Relaxed surfaces of UTh2La2O10 (R-3m)

Miller indices refer to the conventional cell with roughly a = 4.0 Å, c = 48.1 Å. A slab's termination, or an adsorbate's site, needn't be the most stable one. Unless it was free, the lattice is the bulk crystal's, which may come from another functional.

A (01-15) slab with H added as an adsorbate (1 H, 12 La, 60 O, 12 Th and 6 U atoms, net moment 1 μB), relaxed in r2SCAN with the first 30 atoms held:
91
Lattice="7.9203 0 0 1.9801 17.0229 0 0 0 23.9145" pbc="T T F"
O 3.675 15.395 6.573
O 7.65 15.392 6.578
O 3.92 2.301 6.709
O 7.881 2.302 6.707
O 1.972 5.725 6.73
O 5.932 5.725 6.73
O 3.982 9.049 6.761
O 7.942 9.049 6.761
O 2.045 12.887 6.796
O 6.008 12.888 6.796
La 1.931 1.24 7.37
La 5.893 1.24 7.371
Th 3.94 4.557 7.507
Th 7.9 4.557 7.508
Th 1.986 7.923 7.548
Th 5.946 7.923 7.547
La 3.998 11.249 7.534
La 7.96 11.248 7.535
U 2.046 14.68 7.548
U 6.012 14.677 7.551
O 5.85 16.553 8.099
O 9.809 16.557 8.104
O 1.952 3.451 8.299
O 5.914 3.451 8.298
O 3.954 6.796 8.358
O 7.915 6.796 8.357
O 2.013 10.296 8.368
O 5.972 10.297 8.367
O 4.057 13.792 8.479
O 8.014 13.789 8.48
O 1.972 1.068 9.778
O 5.929 1.063 9.772
O 2.045 14.481 9.847
O 3.928 4.503 9.895
O 7.911 4.504 9.895
O 1.97 7.887 9.908
O 5.93 7.89 9.915
O 6.026 14.478 9.851
O 4.008 11.636 10.046
O 7.968 11.645 10.04
La 1.994 16.953 10.632
La 5.951 16.951 10.635
Th 1.968 3.317 10.669
Th 5.927 3.31 10.656
U 4.036 13.568 10.707
U 8.001 13.576 10.7
Th 3.952 6.791 10.758
Th 7.9 6.789 10.755
La 1.99 10.189 10.754
La 5.948 10.19 10.765
O 4.005 15.497 11.395
O 7.969 15.501 11.391
O 3.952 2.207 11.532
O 7.913 2.21 11.53
O 5.916 5.587 11.547
O 1.959 5.655 11.607
O 3.941 9.061 11.648
O 7.909 9.059 11.645
O 2.055 12.646 11.61
O 6.036 12.633 11.614
O 4.072 13.331 13.003
O 8.024 13.358 12.985
O 1.976 3.33 13.078
O 5.936 3.311 13.078
O 2.023 16.856 13.079
O 5.972 16.851 13.083
O 4.018 6.726 13.182
O 7.798 6.724 13.175
O 1.885 10.519 13.281
O 5.835 10.539 13.326
U 6.041 12.453 13.841
Th 3.956 2.153 13.876
Th 7.941 2.156 13.875
Th 5.918 5.462 13.888
Th 1.96 5.563 13.921
U 2.043 12.455 13.853
La 4.001 15.854 13.872
La 7.97 15.871 13.876
La 3.815 8.989 13.986
La 7.936 8.98 13.98
O 2.048 14.246 14.643
O 6.029 14.223 14.647
O 2.005 1.071 14.672
O 5.968 1.074 14.667
O 3.946 4.404 14.693
O 7.92 4.408 14.691
O 1.929 7.864 14.685
O 7.673 11.664 14.812
O 3.593 11.656 14.862
O 5.888 7.872 15.121
H 5.892 7.855 16.084

A (01-15) slab with H added as an adsorbate (1 H, 12 La, 60 O, 12 Th and 6 U atoms, net moment 1 μB), relaxed in r2SCAN with the first 30 atoms held:
91
Lattice="7.9203 0 0 1.9801 17.0229 0 0 0 23.9145" pbc="T T F"
O 3.675 15.395 6.573
O 7.65 15.392 6.578
O 3.92 2.301 6.709
O 7.881 2.302 6.707
O 1.972 5.725 6.73
O 5.932 5.725 6.73
O 3.982 9.049 6.761
O 7.942 9.049 6.761
O 2.045 12.887 6.796
O 6.008 12.888 6.796
La 1.931 1.24 7.37
La 5.893 1.24 7.371
Th 3.94 4.557 7.507
Th 7.9 4.557 7.508
Th 1.986 7.923 7.548
Th 5.946 7.923 7.547
La 3.998 11.249 7.534
La 7.96 11.248 7.535
U 2.046 14.68 7.548
U 6.012 14.677 7.551
O 5.85 16.553 8.099
O 9.809 16.557 8.104
O 1.952 3.451 8.299
O 5.914 3.451 8.298
O 3.954 6.796 8.358
O 7.915 6.796 8.357
O 2.013 10.296 8.368
O 5.972 10.297 8.367
O 4.057 13.792 8.479
O 8.014 13.789 8.48
O 1.971 1.044 9.775
O 5.925 1.053 9.774
O 2.057 14.48 9.833
O 6.011 14.466 9.844
O 3.944 4.499 9.883
O 7.904 4.502 9.882
O 1.974 7.907 9.909
O 5.94 7.903 9.903
O 3.978 11.67 10.059
O 7.952 11.677 10.058
La 1.984 16.984 10.626
La 5.945 16.977 10.634
Th 1.97 3.332 10.668
Th 5.929 3.333 10.668
U 4.004 13.548 10.726
U 7.981 13.585 10.694
Th 3.954 6.78 10.751
Th 7.917 6.779 10.752
La 1.992 10.162 10.806
La 5.952 10.154 10.784
O 7.963 15.492 11.339
O 3.998 15.42 11.404
O 3.952 2.209 11.521
O 7.913 2.215 11.516
O 1.971 5.611 11.54
O 5.931 5.616 11.54
O 3.967 9.056 11.648
O 2.007 12.705 11.563
O 5.963 12.665 11.562
O 7.92 9.073 11.66
O 7.923 13.416 12.904
O 4.023 13.248 13.014
O 1.977 3.314 13.069
O 5.937 3.319 13.066
O 3.95 6.656 13.126
O 7.914 6.664 13.123
O 5.946 16.835 13.062
O 2.009 16.854 13.052
O 5.891 10.602 13.321
O 2.007 10.582 13.357
U 6.04 12.476 13.844
Th 3.961 2.186 13.876
Th 7.923 2.189 13.873
Th 1.972 5.55 13.916
Th 5.936 5.552 13.913
U 1.939 12.488 13.894
La 3.967 15.885 13.906
La 7.949 15.897 13.874
La 7.915 8.87 14.049
La 3.947 8.85 14.051
O 1.989 1.061 14.675
O 5.953 1.072 14.661
O 3.956 4.386 14.696
O 7.917 4.391 14.695
O 1.967 7.802 14.726
O 5.935 7.811 14.718
O 5.992 14.231 14.66
O 1.977 14.298 14.651
O 7.776 11.776 14.807
O 3.989 11.652 15.147
H 4.05 11.894 16.079

A (01-15) slab with H added as an adsorbate (1 H, 12 La, 60 O, 12 Th and 6 U atoms, net moment 1 μB), relaxed in r2SCAN with the first 30 atoms held:
91
Lattice="7.9203 0 0 1.9801 17.0229 0 0 0 23.9145" pbc="T T F"
O 3.675 15.395 6.573
O 7.65 15.392 6.578
O 3.92 2.301 6.709
O 7.881 2.302 6.707
O 1.972 5.725 6.73
O 5.932 5.725 6.73
O 3.982 9.049 6.761
O 7.942 9.049 6.761
O 2.045 12.887 6.796
O 6.008 12.888 6.796
La 1.931 1.24 7.37
La 5.893 1.24 7.371
Th 3.94 4.557 7.507
Th 7.9 4.557 7.508
Th 1.986 7.923 7.548
Th 5.946 7.923 7.547
La 3.998 11.249 7.534
La 7.96 11.248 7.535
U 2.046 14.68 7.548
U 6.012 14.677 7.551
O 5.85 16.553 8.099
O 9.809 16.557 8.104
O 1.952 3.451 8.299
O 5.914 3.451 8.298
O 3.954 6.796 8.358
O 7.915 6.796 8.357
O 2.013 10.296 8.368
O 5.972 10.297 8.367
O 4.057 13.792 8.479
O 8.014 13.789 8.48
O 1.985 1.074 9.786
O 5.917 1.078 9.782
O 2.097 14.483 9.847
O 3.939 4.491 9.885
O 7.9 4.494 9.903
O 1.962 7.898 9.897
O 5.937 7.898 9.898
O 5.975 14.492 9.854
O 4.01 11.661 10.043
O 7.964 11.606 10.055
La 1.988 16.943 10.618
La 5.958 16.958 10.639
Th 1.965 3.329 10.671
Th 5.93 3.332 10.672
Th 3.945 6.807 10.722
U 4.04 13.576 10.704
U 7.995 13.562 10.708
Th 7.905 6.784 10.75
La 1.98 10.181 10.774
La 5.959 10.183 10.775
O 4.007 15.491 11.397
O 7.967 15.525 11.399
O 7.91 2.182 11.522
O 1.979 5.635 11.543
O 5.895 5.635 11.543
O 3.953 2.251 11.585
O 3.943 9.062 11.643
O 2.109 12.65 11.607
O 5.98 12.655 11.605
O 7.907 9.002 11.681
O 8.031 13.326 12.989
O 4.064 13.377 12.995
O 1.883 3.37 13.119
O 6.023 3.37 13.123
O 3.928 6.69 13.123
O 2.029 16.854 13.085
O 5.97 16.869 13.08
O 7.889 6.551 13.18
O 5.852 10.55 13.293
O 1.865 10.567 13.31
Th 7.931 2.065 13.838
U 2.07 12.458 13.849
La 7.951 15.826 13.849
Th 3.972 2.175 13.891
Th 2.024 5.624 13.886
Th 5.844 5.623 13.888
U 6.01 12.446 13.862
La 4.027 15.835 13.879
La 7.856 8.905 14.043
La 3.9 8.973 14.025
O 2.06 14.247 14.635
O 6.022 14.256 14.633
O 2.015 1.079 14.668
O 5.962 1.069 14.655
O 3.947 4.427 14.689
O 1.944 7.83 14.696
O 5.88 7.829 14.7
O 3.697 11.667 14.812
O 7.583 11.678 14.864
O 7.909 4.396 15.108
H 7.91 4.364 16.07

A (01-15) slab with H added as an adsorbate (1 H, 12 La, 60 O, 12 Th and 6 U atoms, net moment 1 μB), relaxed in r2SCAN with the first 30 atoms held:
91
Lattice="7.9203 0 0 1.9801 17.0229 0 0 0 23.9145" pbc="T T F"
O 3.675 15.395 6.573
O 7.65 15.392 6.578
O 3.92 2.301 6.709
O 7.881 2.302 6.707
O 1.972 5.725 6.73
O 5.932 5.725 6.73
O 3.982 9.049 6.761
O 7.942 9.049 6.761
O 2.045 12.887 6.796
O 6.008 12.888 6.796
La 1.931 1.24 7.37
La 5.893 1.24 7.371
Th 3.94 4.557 7.507
Th 7.9 4.557 7.508
Th 1.986 7.923 7.548
Th 5.946 7.923 7.547
La 3.998 11.249 7.534
La 7.96 11.248 7.535
U 2.046 14.68 7.548
U 6.012 14.677 7.551
O 5.85 16.553 8.099
O 9.809 16.557 8.104
O 1.952 3.451 8.299
O 5.914 3.451 8.298
O 3.954 6.796 8.358
O 7.915 6.796 8.357
O 2.013 10.296 8.368
O 5.972 10.297 8.367
O 4.057 13.792 8.479
O 8.014 13.789 8.48
O 1.972 1.067 9.784
O 5.928 1.062 9.774
O 3.935 4.496 9.881
O 7.904 4.497 9.88
O 1.971 7.884 9.913
O 5.929 7.892 9.903
O 2.01 14.493 9.857
O 6.062 14.49 9.858
O 7.971 11.666 10.045
O 4.003 11.616 10.052
Th 5.927 3.338 10.64
La 1.997 16.966 10.642
La 5.947 16.962 10.643
Th 1.967 3.323 10.665
Th 7.905 6.789 10.75
U 4.033 13.555 10.704
U 8.003 13.585 10.703
Th 3.946 6.789 10.751
La 1.992 10.176 10.781
La 5.945 10.171 10.778
O 4.003 15.513 11.403
O 7.971 15.524 11.424
O 3.971 2.228 11.53
O 7.891 2.23 11.527
O 5.917 5.619 11.547
O 1.957 5.573 11.573
O 7.9 9.047 11.648
O 6.066 12.65 11.608
O 2.018 12.661 11.61
O 3.952 9.046 11.658
O 4.081 13.338 13.006
O 8.01 13.391 12.982
O 1.975 3.207 13.128
O 5.935 3.33 13.074
O 3.923 6.663 13.132
O 7.894 6.664 13.13
O 2.085 16.911 13.136
O 5.911 16.903 13.134
O 1.871 10.541 13.299
O 5.846 10.583 13.339
U 6.062 12.471 13.843
La 4.003 15.715 13.818
Th 4.031 2.231 13.853
Th 7.858 2.238 13.855
Th 1.956 5.57 13.92
Th 5.914 5.612 13.911
U 2.012 12.435 13.879
La 7.975 15.881 13.872
La 3.888 8.899 14.042
La 7.875 8.895 14.034
O 2.036 14.27 14.625
O 6.038 14.271 14.628
O 5.961 1.107 14.671
O 3.96 4.392 14.697
O 7.902 4.398 14.698
O 1.936 7.789 14.722
O 5.893 7.824 14.708
O 7.696 11.721 14.822
O 3.555 11.693 14.898
O 2.003 1.052 15.077
H 2.005 1.095 16.037

A (01-15) slab (12 La, 60 O, 12 Th and 6 U atoms), relaxed in r2SCAN with the first 30 atoms held:
90
Lattice="7.9203 0 0 1.9801 17.0229 0 0 0 23.9145" pbc="T T F"
O 3.675 15.395 6.573
O 7.65 15.392 6.578
O 3.92 2.301 6.709
O 7.881 2.302 6.707
O 1.972 5.725 6.73
O 5.932 5.725 6.73
O 3.982 9.049 6.761
O 7.942 9.049 6.761
O 2.045 12.887 6.796
O 6.008 12.888 6.796
La 1.931 1.24 7.37
La 5.893 1.24 7.371
Th 3.94 4.557 7.507
Th 7.9 4.557 7.508
Th 1.986 7.923 7.548
Th 5.946 7.923 7.547
La 3.998 11.249 7.534
La 7.96 11.248 7.535
U 2.046 14.68 7.548
U 6.012 14.677 7.551
O 5.85 16.553 8.099
O 9.809 16.557 8.104
O 1.952 3.451 8.299
O 5.914 3.451 8.298
O 3.954 6.796 8.358
O 7.915 6.796 8.357
O 2.013 10.296 8.368
O 5.972 10.297 8.367
O 4.057 13.792 8.479
O 8.014 13.789 8.48
O 1.971 1.048 9.774
O 5.929 1.049 9.774
O 2.054 14.463 9.843
O 6.015 14.465 9.843
O 3.94 4.499 9.882
O 7.9 4.5 9.883
O 1.971 7.903 9.904
O 5.931 7.903 9.904
O 4.007 11.68 10.06
O 7.967 11.679 10.061
La 1.989 16.984 10.631
La 5.949 16.984 10.631
Th 1.967 3.335 10.669
Th 5.927 3.335 10.669
U 4.036 13.57 10.71
U 7.997 13.568 10.713
Th 3.947 6.78 10.753
Th 7.907 6.78 10.753
La 1.988 10.153 10.793
La 5.948 10.154 10.792
O 4.007 15.459 11.363
O 7.968 15.458 11.364
O 3.952 2.212 11.519
O 7.912 2.212 11.518
O 1.959 5.614 11.54
O 5.919 5.614 11.54
O 3.949 9.067 11.648
O 7.91 9.067 11.649
O 2.055 12.675 11.58
O 6.015 12.676 11.58
O 4.056 13.349 12.946
O 8.018 13.347 12.949
O 1.975 3.318 13.066
O 5.935 3.318 13.066
O 3.932 6.665 13.124
O 7.892 6.665 13.123
O 2.013 16.841 13.055
O 5.974 16.841 13.055
O 1.887 10.586 13.323
O 5.843 10.585 13.32
Th 3.966 2.191 13.875
Th 7.926 2.191 13.875
Th 1.959 5.557 13.915
Th 5.919 5.557 13.915
U 2.052 12.463 13.875
U 6.009 12.46 13.876
La 4 15.889 13.89
La 7.96 15.889 13.89
La 3.91 8.874 14.054
La 7.869 8.875 14.054
O 2.049 14.254 14.632
O 6.008 14.253 14.631
O 2.003 1.066 14.663
O 5.963 1.066 14.662
O 3.952 4.392 14.692
O 7.912 4.392 14.692
O 1.939 7.814 14.715
O 5.9 7.813 14.715
O 3.677 11.745 14.854
O 7.629 11.74 14.855
